Relaxed structures: Pm-3m LaZn(110) on Fd-3m C(110)

4 cells of LaZn(110) on 9 of C(110), with [001] along [1-1-4]; the film is strained by +1.0% and +1.0% in the plane and −0.9% along its normal. The learned potential PET-MAD placed the film on the substrate, for up to three pairs of terminations. DFT then relaxed up to 6 Å on each side of the interface, with the rest of the substrate held and the rest of the film rigid, and the same atoms of each slab alone.

The interface (198 C, 18 H, 20 La and 20 Zn atoms), relaxed in r2SCAN+rVV10:
256
Lattice="2.5165 7.1176 0 -10.0658 3.5588 0 0 0 40.32" pbc="T T F"
H -2.518 1.197 7.209
H -0.001 1.197 7.209
H -8.808 3.25 7.209
H -6.292 3.25 7.209
H -3.775 3.25 7.209
H -1.259 3.25 7.209
H -7.551 4.755 7.209
H -5.034 4.755 7.209
H -2.518 4.755 7.209
H -0.001 4.755 7.209
H -8.808 6.809 7.209
H -6.292 6.809 7.209
H -3.775 6.809 7.209
H -1.259 6.809 7.209
H 1.257 6.809 7.209
H -7.551 8.314 7.209
H -5.034 8.314 7.209
H -2.518 8.314 7.209
C -5.033 1.797 8.12
C -2.517 1.797 8.12
C 0 1.797 8.12
C -6.291 2.65 8.121
C -3.775 2.65 8.121
C -1.258 2.65 8.121
C -7.55 5.356 8.12
C -5.033 5.356 8.12
C -2.517 5.356 8.12
C 0 5.356 8.12
C -8.808 6.209 8.121
C -6.291 6.209 8.121
C -3.775 6.209 8.121
C -1.258 6.209 8.121
C 1.258 6.209 8.121
C -7.55 8.915 8.12
C -5.033 8.915 8.12
C -6.291 9.768 8.121
C 0 0.886 9.349
C -8.808 3.561 9.349
C -6.292 3.561 9.349
C -3.775 3.561 9.349
C -1.259 3.561 9.349
C 1.258 3.561 9.349
C -7.55 4.444 9.349
C -5.033 4.444 9.349
C -2.517 4.444 9.349
C 0 4.445 9.349
C -6.292 7.12 9.349
C -3.775 7.12 9.349
C -1.259 7.12 9.349
C 1.258 7.12 9.349
C -7.55 8.003 9.349
C -5.033 8.003 9.349
C -2.517 8.003 9.349
C 0 8.003 9.349
C -2.516 1.778 10.605
C 0 1.778 10.605
C -6.292 2.669 10.605
C -3.775 2.669 10.605
C -1.259 2.669 10.605
C -7.549 5.337 10.605
C -5.033 5.337 10.605
C -2.516 5.337 10.605
C 0 5.337 10.605
C -8.808 6.228 10.605
C -6.292 6.228 10.605
C -3.775 6.228 10.605
C -1.259 6.228 10.605
C 1.258 6.228 10.605
C -7.549 8.896 10.605
C -5.033 8.896 10.605
C -2.516 8.896 10.605
C -6.292 9.786 10.605
C -2.516 0.89 11.859
C 0 0.89 11.859
C -8.808 3.559 11.859
C -6.291 3.559 11.859
C -3.775 3.559 11.859
C -1.258 3.559 11.859
C 1.258 3.559 11.859
C -7.549 4.449 11.859
C -5.033 4.449 11.859
C -2.517 4.449 11.859
C 0 4.449 11.859
C -6.291 7.118 11.859
C -3.775 7.118 11.859
C -1.258 7.118 11.859
C 1.258 7.118 11.859
C -7.549 8.007 11.859
C -5.033 8.007 11.859
C -2.517 8.007 11.859
C -5.033 1.779 13.118
C -2.517 1.779 13.118
C 0 1.779 13.118
C -6.291 2.669 13.118
C -3.775 2.669 13.118
C -1.258 2.669 13.118
C -7.549 5.338 13.118
C -5.033 5.338 13.118
C -2.517 5.338 13.118
C 0 5.338 13.118
C -8.808 6.228 13.118
C -6.291 6.228 13.118
C -3.775 6.228 13.118
C -1.258 6.228 13.118
C 1.258 6.228 13.118
C -7.549 8.897 13.118
C -5.033 8.897 13.118
C -6.291 9.787 13.118
C -2.516 0.89 14.376
C 0 0.89 14.376
C -8.808 3.559 14.376
C -6.291 3.559 14.376
C -3.775 3.559 14.376
C -1.258 3.559 14.376
C 1.258 3.559 14.376
C -7.549 4.449 14.376
C -5.033 4.449 14.376
C -2.517 4.449 14.376
C 0 4.449 14.376
C -6.291 7.118 14.376
C -3.775 7.118 14.376
C -1.258 7.118 14.376
C 1.258 7.118 14.376
C -7.549 8.007 14.376
C -5.033 8.007 14.376
C -2.517 8.007 14.376
C -5.033 1.779 15.634
C -2.517 1.779 15.634
C 0 1.779 15.634
C -6.291 2.669 15.634
C -3.775 2.669 15.634
C -1.258 2.669 15.634
C -7.549 5.338 15.634
C -5.033 5.338 15.634
C -2.517 5.338 15.634
C 0 5.338 15.634
C -8.808 6.228 15.634
C -6.291 6.228 15.634
C -3.775 6.228 15.634
C -1.258 6.228 15.634
C 1.258 6.228 15.634
C -7.549 8.897 15.634
C -5.033 8.897 15.634
C -6.291 9.787 15.634
C -2.516 0.89 16.892
C 0 0.89 16.892
C -8.808 3.559 16.892
C -6.291 3.559 16.892
C -3.775 3.559 16.892
C -1.258 3.559 16.892
C 1.258 3.559 16.892
C -7.549 4.449 16.892
C -5.033 4.449 16.892
C -2.517 4.449 16.892
C 0 4.449 16.892
C -6.291 7.118 16.892
C -3.775 7.118 16.892
C -1.258 7.118 16.892
C 1.258 7.118 16.892
C -7.549 8.007 16.892
C -5.033 8.007 16.892
C -2.517 8.007 16.892
C -5.035 1.783 18.149
C -2.516 1.786 18.137
C -6.292 2.666 18.149
C -5.033 5.34 18.149
C -2.516 5.34 18.137
C -6.291 6.227 18.138
C -3.775 6.226 18.149
C -6.293 9.782 18.138
C 0.002 1.782 18.158
C -3.775 2.668 18.151
C -1.256 2.668 18.16
C -7.549 5.335 18.156
C 0.001 5.345 18.158
C -8.807 6.221 18.158
C -1.258 6.23 18.156
C 1.258 6.226 18.158
C -7.552 8.897 18.161
C -5.034 8.899 18.15
C -2.517 0.896 19.402
C 0.004 0.858 19.428
C -8.807 3.554 19.403
C -6.29 3.561 19.418
C -3.776 3.57 19.412
C -1.256 3.581 19.433
C 1.26 3.582 19.446
C -7.546 4.417 19.416
C -5.032 4.432 19.414
C -2.521 4.442 19.404
C -0.002 4.427 19.446
C -6.287 7.125 19.405
C -3.777 7.135 19.414
C -1.26 7.148 19.415
C 1.253 7.15 19.428
C -7.551 7.985 19.433
C -5.031 7.998 19.412
C -2.517 8.004 19.417
C -2.529 5.421 20.537
C -6.279 6.146 20.537
C -5.034 1.809 20.646
C 0.024 1.826 20.592
C -2.493 1.859 20.558
C -6.29 2.639 20.647
C -5.031 5.369 20.641
C -0.017 5.435 20.586
C -8.79 6.133 20.584
C -3.776 6.198 20.641
C 1.235 6.182 20.59
C -6.314 9.709 20.558
C -1.24 2.622 20.669
C -3.775 2.656 20.662
C -7.543 5.354 20.651
C -1.266 6.213 20.651
C -7.566 8.944 20.669
C -5.032 8.91 20.662
Zn -5.003 3.844 22.155
Zn -3.804 7.721 22.155
Zn 0.042 2.469 22.597
La -8.051 3.437 22.627
Zn 1.214 5.516 22.591
La -0.756 8.12 22.625
La -1.998 4.679 22.67
La -6.802 6.877 22.675
La -0.628 0.436 25.318
La -5.665 2.219 25.26
La 0.624 3.998 25.302
La -4.4 5.773 25.354
Zn -2.57 3.041 25.45
Zn -7.556 4.889 25.482
Zn -1.251 6.671 25.482
Zn -6.24 8.503 25.455
La -3.148 1.328 27.991
Zn -0.003 2.218 27.991
La -8.181 3.107 27.991
Zn -5.036 3.997 27.991
La -1.89 4.887 27.991
Zn 1.255 5.776 27.991
La -6.923 6.666 27.991
Zn -3.778 7.556 27.991
La -0.628 0.435 30.532
La -5.661 2.214 30.532
La 0.63 3.994 30.532
La -4.403 5.773 30.532
Zn -2.512 3.107 30.673
Zn -7.545 4.887 30.673
Zn -1.254 6.666 30.673
Zn -6.287 8.445 30.673
Zn 0.009 2.218 33.068
Zn -5.024 3.997 33.068
Zn 1.267 5.777 33.068
Zn -3.766 7.556 33.068
La -3.138 1.327 33.166
La -8.171 3.106 33.166
La -1.88 4.886 33.166
La -6.913 6.665 33.166

The strained slab of Pm-3m LaZn(110) alone (20 La and 20 Zn atoms), relaxed in r2SCAN+rVV10:
40
Lattice="2.5165 7.1176 0 -10.0658 3.5588 0 0 0 24" pbc="T T F"
La -3.152 1.318 6.856
Zn -0.003 2.2 6.903
La -8.176 3.095 6.877
Zn -5.032 3.991 6.904
La -1.886 4.874 6.876
Zn 1.259 5.771 6.904
La -6.927 6.656 6.858
Zn -3.777 7.539 6.904
Zn -2.537 3.072 9.345
Zn -7.55 4.905 9.346
Zn -1.259 6.685 9.345
Zn -6.311 8.41 9.346
La -0.617 0.422 9.4
La -5.693 2.216 9.396
La 0.599 3.995 9.396
La -4.393 5.761 9.4
La -3.159 1.32 12.009
Zn -0.013 2.21 12.009
La -8.192 3.1 12.009
Zn -5.046 3.989 12.009
La -1.9 4.879 12.009
Zn 1.245 5.769 12.009
La -6.933 6.658 12.009
Zn -3.788 7.548 12.009
La -0.639 0.427 14.55
La -5.672 2.207 14.55
La 0.62 3.986 14.55
La -4.413 5.765 14.55
Zn -2.523 3.099 14.691
Zn -7.555 4.879 14.691
Zn -1.264 6.658 14.691
Zn -6.297 8.438 14.691
Zn -0.001 2.21 17.086
Zn -5.034 3.99 17.086
Zn 1.257 5.769 17.086
Zn -3.776 7.548 17.086
La -3.148 1.319 17.183
La -8.181 3.098 17.183
La -1.89 4.878 17.183
La -6.923 6.657 17.183
